Relaxed surfaces of BiMg2AsO6 (Cmcm)

Miller indices refer to the conventional cell with roughly a = 8.0 Å, b = 12.5 Å, c = 5.5 Å. A slab's termination, or an adsorbate's site, needn't be the most stable one. Unless it was free, the lattice is the bulk crystal's, which may come from another functional.

A (130) slab (4 As, 4 Bi, 8 Mg and 24 O atoms), relaxed in r2SCAN:
40
Lattice="5.3994 0 0 0 13.3374 0 0 0 21.6869" pbc="T T F"
O 4.05 10.906 7.541
O 4.05 8.12 7.949
Bi 4.05 0.121 8.059
Mg 4.05 6.289 8.235
O 2.757 4.848 8.431
O 5.342 4.848 8.431
O 2.75 1.859 8.52
O 5.349 1.859 8.52
As 4.05 9.659 8.607
Mg 4.05 3.285 8.952
As 1.35 5.163 9.328
O 1.35 6.819 9.54
O 2.733 9.765 9.724
O 5.366 9.765 9.724
O 0.006 12.806 9.666
O 2.693 12.806 9.666
Bi 1.35 1.298 9.946
Mg 1.35 11.341 9.971
Mg 1.35 8.458 10.525
O 1.35 4.254 10.718
O 4.05 3.433 10.969
Mg 4.05 12.566 11.161
Bi 4.05 6.39 11.741
Mg 4.05 9.684 11.716
O 2.706 8.219 12.021
O 5.393 8.219 12.021
O 0.033 11.26 11.963
O 2.666 11.26 11.963
O 4.05 0.868 12.147
As 4.05 2.525 12.359
Mg 1.35 4.403 12.735
As 1.35 11.366 13.08
O 0.05 5.828 13.167
O 2.65 5.828 13.167
O 0.057 2.839 13.255
O 2.643 2.839 13.255
Mg 1.35 1.398 13.452
Bi 1.35 7.567 13.628
O 1.35 12.905 13.738
O 1.35 10.119 14.146

A (130) slab with H added as an adsorbate (4 As, 4 Bi, 1 H, 8 Mg and 24 O atoms, net moment 1 μB), relaxed in r2SCAN with the first 21 atoms held:
41
Lattice="5.3994 0 0 0 13.3374 0 0 0 21.6869" pbc="T T F"
O 4.05 10.906 6.291
O 4.05 8.12 6.699
Bi 4.05 0.121 6.809
Mg 4.05 6.289 6.985
O 2.757 4.848 7.181
O 5.342 4.848 7.181
O 2.75 1.859 7.27
O 5.349 1.859 7.27
As 4.05 9.659 7.357
Mg 4.05 3.285 7.702
As 1.35 5.163 8.078
O 1.35 6.819 8.29
O 0.006 12.806 8.416
O 2.693 12.806 8.416
O 2.733 9.765 8.474
O 5.366 9.765 8.474
Bi 1.35 1.298 8.696
Mg 1.35 11.341 8.721
Mg 1.35 8.458 9.275
O 1.35 4.254 9.468
O 4.05 3.433 9.719
Mg 3.954 12.609 9.927
Bi 4.015 6.397 10.308
Mg 3.833 9.676 10.481
O 2.266 11.246 10.593
O 5.217 8.25 10.723
O 3.606 0.928 10.949
O 2.528 8.167 10.868
O 4.998 11.276 10.954
As 4.137 2.552 11.119
Mg 1.46 4.413 11.544
O 0.113 5.831 11.713
O 0.288 2.633 11.797
As 1.07 11.395 11.844
Mg 1.804 1.336 12.052
O 2.889 3.028 12.168
Bi 1.12 7.659 12.423
O 1.151 12.956 12.438
O 2.405 5.749 12.744
O 1.208 10.164 12.925
H 3.295 5.657 13.097

A (130) slab with H added as an adsorbate (4 As, 4 Bi, 1 H, 8 Mg and 24 O atoms, net moment 1 μB), relaxed in r2SCAN with the first 21 atoms held:
41
Lattice="5.3994 0 0 0 13.3374 0 0 0 21.6869" pbc="T T F"
O 4.05 10.906 6.291
O 4.05 8.12 6.699
Bi 4.05 0.121 6.809
Mg 4.05 6.289 6.985
O 2.757 4.848 7.181
O 5.342 4.848 7.181
O 2.75 1.859 7.27
O 5.349 1.859 7.27
As 4.05 9.659 7.357
Mg 4.05 3.285 7.702
As 1.35 5.163 8.078
O 1.35 6.819 8.29
O 0.006 12.806 8.416
O 2.693 12.806 8.416
O 2.733 9.765 8.474
O 5.366 9.765 8.474
Bi 1.35 1.298 8.696
Mg 1.35 11.341 8.721
Mg 1.35 8.458 9.275
O 1.35 4.254 9.468
O 4.05 3.433 9.719
Mg 3.948 12.578 9.927
Bi 4.035 6.367 10.483
Mg 3.918 9.688 10.488
O 2.35 11.24 10.595
O 2.641 8.191 10.784
O 5.323 8.178 10.768
O 3.592 0.912 10.938
O 5.028 11.265 10.947
As 4.12 2.526 11.114
Mg 1.433 4.338 11.481
As 1.13 11.82 11.742
O 0.28 2.585 11.786
O 0.07 5.739 11.878
O 2.657 5.848 11.961
Mg 1.819 1.308 12.177
O 2.878 3.013 12.17
Bi 1.297 7.492 12.349
O 1.184 10.401 12.86
O 1.612 12.948 13.033
H 1.496 10.78 13.692

A (130) slab (4 As, 4 Bi, 8 Mg and 24 O atoms), relaxed in r2SCAN with the first 21 atoms held:
40
Lattice="5.3994 0 0 0 13.3374 0 0 0 21.6869" pbc="T T F"
O 4.05 10.906 6.291
O 4.05 8.12 6.699
Bi 4.05 0.121 6.809
Mg 4.05 6.289 6.985
O 2.757 4.848 7.181
O 5.342 4.848 7.181
O 2.75 1.859 7.27
O 5.349 1.859 7.27
As 4.05 9.659 7.357
Mg 4.05 3.285 7.702
As 1.35 5.163 8.078
O 1.35 6.819 8.29
O 0.006 12.806 8.416
O 2.693 12.806 8.416
O 2.733 9.765 8.474
O 5.366 9.765 8.474
Bi 1.35 1.298 8.696
Mg 1.35 11.341 8.721
Mg 1.35 8.458 9.275
O 1.35 4.254 9.468
O 4.05 3.433 9.719
Mg 3.957 12.596 9.94
Bi 4.037 6.38 10.495
Mg 3.942 9.675 10.469
O 2.352 11.274 10.596
O 2.645 8.22 10.781
O 5.333 8.203 10.762
O 3.586 0.919 10.943
O 5.099 11.269 10.903
As 4.108 2.543 11.122
Mg 1.421 4.384 11.495
O 0.265 2.606 11.786
As 1.147 11.375 11.844
O 0.059 5.764 11.882
O 2.655 5.871 11.953
Mg 1.784 1.315 12.067
O 2.85 3.011 12.164
Bi 1.303 7.562 12.378
O 1.18 12.925 12.471
O 1.28 10.122 12.894

A (130) slab (4 As, 4 Bi, 8 Mg and 24 O atoms), relaxed in HSE06+D4 with the first 21 atoms held:
40
Lattice="5.3994 0 0 0 13.3374 0 0 0 21.6869" pbc="T T F"
O 4.05 10.906 6.291
O 4.05 8.12 6.699
Bi 4.05 0.121 6.809
Mg 4.05 6.289 6.985
O 2.757 4.848 7.181
O 5.342 4.848 7.181
O 2.75 1.859 7.27
O 5.349 1.859 7.27
As 4.05 9.659 7.357
Mg 4.05 3.285 7.702
As 1.35 5.163 8.078
O 1.35 6.819 8.29
O 0.006 12.806 8.416
O 2.693 12.806 8.416
O 2.733 9.765 8.474
O 5.366 9.765 8.474
Bi 1.35 1.298 8.696
Mg 1.35 11.341 8.721
Mg 1.35 8.458 9.275
O 1.35 4.254 9.468
O 4.05 3.433 9.719
Mg 3.952 12.591 9.928
Bi 4.043 6.375 10.475
Mg 3.939 9.663 10.473
O 2.323 11.269 10.582
O 5.329 8.189 10.748
O 2.648 8.206 10.764
O 3.576 0.922 10.911
O 5.073 11.265 10.897
As 4.1 2.535 11.107
Mg 1.42 4.379 11.473
O 0.252 2.595 11.767
O 0.066 5.766 11.846
As 1.125 11.374 11.82
O 2.657 5.866 11.911
Mg 1.771 1.311 12.038
O 2.839 2.996 12.141
Bi 1.307 7.545 12.34
O 1.166 12.924 12.434
O 1.261 10.122 12.865

A (130) slab with H added as an adsorbate (4 As, 4 Bi, 1 H, 8 Mg and 24 O atoms, net moment 1 μB), relaxed in HSE06+D4 with the first 21 atoms held:
41
Lattice="5.3994 0 0 0 13.3374 0 0 0 21.6869" pbc="T T F"
O 4.05 10.906 6.291
O 4.05 8.12 6.699
Bi 4.05 0.121 6.809
Mg 4.05 6.289 6.985
O 2.757 4.848 7.181
O 5.342 4.848 7.181
O 2.75 1.859 7.27
O 5.349 1.859 7.27
As 4.05 9.659 7.357
Mg 4.05 3.285 7.702
As 1.35 5.163 8.078
O 1.35 6.819 8.29
O 0.006 12.806 8.416
O 2.693 12.806 8.416
O 2.733 9.765 8.474
O 5.366 9.765 8.474
Bi 1.35 1.298 8.696
Mg 1.35 11.341 8.721
Mg 1.35 8.458 9.275
O 1.35 4.254 9.468
O 4.05 3.433 9.719
Mg 3.956 12.609 9.912
Bi 4.025 6.401 10.292
Mg 3.819 9.67 10.476
O 2.233 11.231 10.581
O 5.202 8.238 10.706
O 3.596 0.928 10.917
O 2.52 8.16 10.851
O 4.969 11.269 10.941
As 4.126 2.541 11.104
Mg 1.45 4.401 11.521
O 0.122 5.834 11.669
O 0.271 2.62 11.778
As 1.041 11.389 11.819
Mg 1.787 1.328 12.024
O 2.873 3.009 12.143
Bi 1.119 7.644 12.384
O 1.127 12.953 12.392
O 2.399 5.74 12.701
O 1.175 10.163 12.899
H 3.283 5.642 13.056

A (130) slab (6 As, 6 Bi, 12 Mg and 36 O atoms), relaxed in r2SCAN with the first 22 atoms held:
60
Lattice="5.3994 0 0 0 13.3374 0 0 0 25.3198" pbc="T T F"
O 1.35 4.492 10.824
O 4.05 3.195 10.863
Mg 4.05 12.399 11.136
Bi 4.05 6.483 11.646
O 0 8.196 12.044
O 2.7 8.196 12.044
O 4.05 0.729 12.141
O 2.728 11.176 12.124
O 5.372 11.176 12.124
As 4.05 2.385 12.317
Mg 4.05 9.664 12.554
Mg 1.35 4.353 12.766
As 1.35 11.632 13.003
O 0.028 2.84 13.196
O 2.672 2.84 13.196
O 1.35 13.287 13.179
O 0 5.82 13.276
O 2.7 5.82 13.276
Bi 1.35 7.534 13.674
Mg 1.35 1.617 14.184
O 4.05 9.524 14.496
O 1.35 10.821 14.457
O 4.133 10.866 7.481
O 4.201 8.069 7.945
Bi 4.07 0.119 8.019
O 2.51 4.664 8.305
Mg 3.583 6.349 8.271
O 2.701 1.757 8.436
O 5.327 1.863 8.506
As 4.135 9.629 8.566
O 5.11 5.105 8.697
Mg 3.951 3.218 8.902
As 1.275 5.212 9.335
O 1.83 6.832 9.468
Mg 1.406 11.295 9.541
O 0.11 9.755 9.588
O 2.762 9.751 9.59
O 2.736 12.735 9.632
O 0.047 12.751 9.632
Bi 1.34 1.231 9.953
Mg 1.417 8.531 10.468
Mg 4.116 5.486 14.852
Bi 4.04 12.785 15.367
O 0.036 1.282 15.688
O 2.747 1.266 15.688
O 0.062 4.265 15.73
O 2.81 4.262 15.732
Mg 4.106 2.722 15.779
O 4.53 7.184 15.852
As 3.975 8.805 15.985
Mg 1.251 10.799 16.418
O 2.41 8.912 16.623
As 1.436 4.388 16.753
O 2.627 12.154 16.814
O 0.002 12.259 16.883
Mg 0.884 7.667 17.049
O 5.21 9.353 17.015
Bi 1.37 0.56 17.3
O 1.502 5.947 17.375
O 1.433 3.151 17.839

A (130) slab (6 As, 6 Bi, 12 Mg and 36 O atoms), relaxed in r2SCAN with the first 23 atoms held:
60
Lattice="5.3994 0 0 0 13.3374 0 0 0 25.0863" pbc="T T F"
Mg 1.35 1.617 10.59
O 4.05 9.524 10.902
O 1.35 10.821 10.863
Mg 4.05 5.391 11.175
Bi 4.05 12.812 11.685
O 0 1.188 12.083
O 2.7 1.188 12.083
O 2.728 4.168 12.163
O 5.372 4.168 12.163
O 4.05 7.058 12.18
As 4.05 8.714 12.356
Mg 4.05 2.655 12.593
Mg 1.35 10.682 12.805
As 1.35 4.624 13.042
O 1.35 6.279 13.218
O 0.028 9.169 13.235
O 2.672 9.169 13.235
O 0 12.149 13.315
O 2.7 12.149 13.315
Bi 1.35 0.526 13.713
Mg 1.35 7.946 14.223
O 4.05 2.516 14.535
O 1.35 3.813 14.496
O 0.109 5.388 7.241
O 4.59 1.283 7.322
O 3.081 3.565 8.336
Bi 4.38 6.62 8.297
O 2.999 8.191 8.374
O 0.087 11.189 8.387
Mg 4.354 12.962 8.387
As 4.162 2.316 8.571
O 0.211 8.29 8.6
Mg 1.318 4.502 8.742
O 2.897 11.537 8.735
Mg 4.204 9.758 8.942
O 0.206 2.896 9.367
As 1.348 11.671 9.423
O 3.4 1.175 9.616
O 2.796 5.86 9.568
O 0.778 13.253 9.662
O 0.16 5.938 9.917
Bi 1.592 7.656 10.086
Mg 4.096 11.797 14.926
Bi 4.041 5.748 15.391
O 0.028 7.569 15.701
O 2.755 7.553 15.703
Mg 4.114 9.067 15.673
O 2.775 10.507 15.717
O 0.056 10.553 15.772
O 4.497 0.179 15.906
As 3.961 1.794 16.024
Mg 1.253 3.737 16.457
O 2.405 1.95 16.677
O 2.62 5.135 16.869
O 0.008 5.231 16.936
As 1.445 10.624 16.881
Mg 0.881 0.647 17.027
O 5.205 2.348 17.045
O 1.578 12.304 17.238
Bi 1.369 6.829 17.287

A (221) slab (8 As, 8 Bi, 16 Mg and 48 O atoms), relaxed in r2SCAN with the first 40 atoms held:
80
Lattice="7.2976 0 0 3.0281 12.6767 0 0 0 26.6073" pbc="T T F"
O 6.124 9.405 10.893
O 9.602 10.967 10.931
O 3.95 1.306 11.126
O 6.376 4.424 11.21
O 3.752 7.488 11.434
Mg 8.076 12.267 11.392
As 7.209 5.878 11.476
O 1.594 2.551 11.731
Bi 9.365 8.903 11.709
Mg 6.945 2.529 11.767
O 1.434 5.526 12.048
Mg 3.381 5.548 12.012
Bi 3.989 11.851 12.07
O 6.574 0.59 12.345
As 3.117 2.2 12.303
Mg 5.278 8.487 12.387
O 3.95 3.654 12.569
O 6.376 6.771 12.654
O 3.752 9.787 12.848
O 7.23 11.349 12.886
O 3.096 1.328 13.721
O 6.574 2.889 13.759
O 3.95 5.906 13.954
O 6.376 9.023 14.038
Mg 5.048 4.19 14.22
As 7.209 10.477 14.304
O 3.752 12.087 14.262
Bi 6.337 0.826 14.537
Mg 6.945 7.129 14.595
O 8.892 7.151 14.559
Mg 3.381 10.147 14.84
Bi 0.961 3.773 14.898
O 8.732 10.125 14.876
As 3.117 6.799 15.132
Mg 2.25 0.409 15.215
O 6.574 5.189 15.173
O 3.95 8.253 15.397
O 6.376 11.37 15.482
O 0.724 1.71 15.676
O 4.202 3.272 15.714
O 0.662 2.369 7.738
O 2.218 6.282 8.224
O 9.511 12.55 8.236
O 7.144 9.303 8.331
Mg 8.168 7.703 8.712
As 7.328 1.223 8.775
O 3.514 2.804 8.767
O 4.65 10.329 8.762
Bi 1.978 4.174 9.047
Mg 2.781 10.786 9.004
Bi 3.936 7.18 9.226
Mg 3.163 0.91 9.314
As 6.191 10.185 9.398
O 2.376 8.725 9.497
O 1.293 0.556 9.708
O 6.897 11.727 9.691
O 6.328 2.104 9.882
Mg 4.99 3.56 9.878
O 7.161 6.684 10.014
O 3.765 5.122 10.084
O 6.561 7.555 16.523
O 3.165 5.993 16.594
Mg 5.336 9.117 16.729
O 3.997 10.573 16.726
O 3.429 0.95 16.916
O 9.033 12.12 16.9
O 7.95 3.952 17.11
As 4.134 2.492 17.209
Mg 7.162 11.767 17.294
Bi 6.389 5.497 17.381
Mg 7.544 1.89 17.603
Bi 8.347 8.503 17.56
O 5.676 2.348 17.845
O 6.811 9.873 17.84
As 2.998 11.454 17.832
Mg 2.158 4.973 17.895
O 3.182 3.374 18.276
O 0.814 0.126 18.372
O 8.107 6.394 18.383
O 9.664 10.308 18.869

A (110) slab (4 As, 4 Bi, 8 Mg and 24 O atoms), relaxed in r2SCAN with the first 16 atoms held:
40
Lattice="5.3994 0 0 0 7.2976 0 0 0 26.4516" pbc="T T F"
O 0 6.574 11.031
O 2.7 6.574 11.031
Mg 1.35 5.048 11.32
As 4.05 3.117 11.91
O 0.028 3.95 12.446
O 2.672 3.95 12.446
Mg 4.05 6.945 12.54
O 4.05 1.594 12.582
O 1.35 1.434 13.87
Mg 1.35 3.381 13.912
O 2.728 6.376 14.006
O 5.372 6.376 14.006
As 1.35 7.209 14.542
Mg 4.05 5.278 15.132
O 0 3.752 15.42
O 2.7 3.752 15.42
O 1.574 5.635 6.989
Mg 1.42 0.214 7.443
O 2.236 2.839 7.395
O 5.053 3.715 7.565
As 1.252 4.161 7.797
Mg 3.94 2.32 8.42
O 5.388 0.675 8.667
O 2.766 0.603 8.767
Bi 4.018 6.192 9.316
O 1.54 4.548 9.429
O 4.08 3.078 10.244
Bi 1.324 0.921 10.465
Bi 4.075 2.107 15.986
O 1.319 7.247 16.207
O 3.859 5.778 17.023
Bi 1.381 4.134 17.136
O 2.634 2.425 17.685
O 0.012 2.353 17.785
Mg 1.459 0.708 18.032
As 4.148 6.165 18.655
O 0.347 6.611 18.886
Mg 3.979 2.814 19.009
O 3.163 0.189 19.057
O 3.826 4.691 19.462

A (201) slab (8 As, 8 Bi, 16 Mg and 48 O atoms), relaxed in r2SCAN with the first 28 atoms held:
80
Lattice="9.0779 0 0 0.7772 9.0446 0 0 0 27.2385" pbc="T T F"
O 7.225 6.631 11.513
Mg 9.255 6.963 11.579
O 5.516 1.279 11.702
O 8.23 1.179 12.01
O 1.846 8.068 12.042
O 4.56 7.969 12.351
Mg 0.821 2.284 12.473
O 2.85 2.616 12.539
As 6.74 1.157 12.823
Bi 3.463 4.728 12.823
O 5.62 5.158 13.106
Mg 6.124 7.152 13.172
O 9.218 3.913 13.295
O 9.352 6.625 13.603
O 7.368 8.72 13.636
O 6.724 2.387 13.944
O 1.245 1.142 14.132
Mg 1.517 8.193 14.067
Bi 3.402 1.571 14.416
As 9.202 5.143 14.416
O 4.014 3.684 14.7
Mg 6.044 4.016 14.765
O 3.082 7.376 14.888
O 7.713 5.121 15.229
O 5.795 7.277 15.196
O 1.348 5.021 15.537
Mg 7.464 8.381 15.66
O 9.494 8.713 15.725
O 5.945 3.255 7.149
O 4.362 0.747 7.29
Mg 7.127 4.699 7.885
As 5.366 1.92 7.988
O 8.002 6.576 7.95
O 0.824 0.349 8.272
Mg 2.686 1.012 8.443
Bi 1.057 7.352 8.367
O 2.126 4.42 8.639
O 8.508 3.569 8.653
O 6.623 1.149 8.832
O 4.124 2.558 9.035
Mg 3.958 4.818 9.343
O 5.917 5.405 9.302
Bi 6.836 7.576 9.443
Mg 8.526 1.19 9.6
As 0.788 3.998 9.56
O 8.964 8.133 9.939
O 3.219 6.793 10.048
O 2.905 0.418 10.34
O 0.981 2.531 10.413
O 0.467 5.291 10.578
Mg 3.937 2.07 10.97
O 4.444 4.074 11.084
As 3.345 8.039 11.209
Bi 6.626 4.548 11.266
Bi 0.238 1.752 15.973
As 4.297 7.305 16.03
O 2.421 2.226 16.155
Mg 2.927 4.23 16.268
O 6.398 1.009 16.661
O 5.883 3.769 16.825
O 3.959 5.882 16.898
O 4.423 8.551 17.19
O 7.756 7.212 17.299
Mg 7.416 5.11 17.639
As 6.077 2.302 17.679
Bi 0.806 7.769 17.796
O 0.947 0.894 17.936
Mg 2.906 1.481 17.895
O 2.74 3.742 18.203
O 9.319 5.15 18.407
O 4.738 1.88 18.599
O 7.435 2.731 18.586
Mg 4.178 5.287 18.796
Bi 6.584 7.992 18.871
O 6.041 5.951 18.966
As 1.498 4.379 19.251
O 8.718 8.769 19.288
Mg 8.815 1.601 19.354
O 2.503 5.553 19.949
O 0.919 3.045 20.089
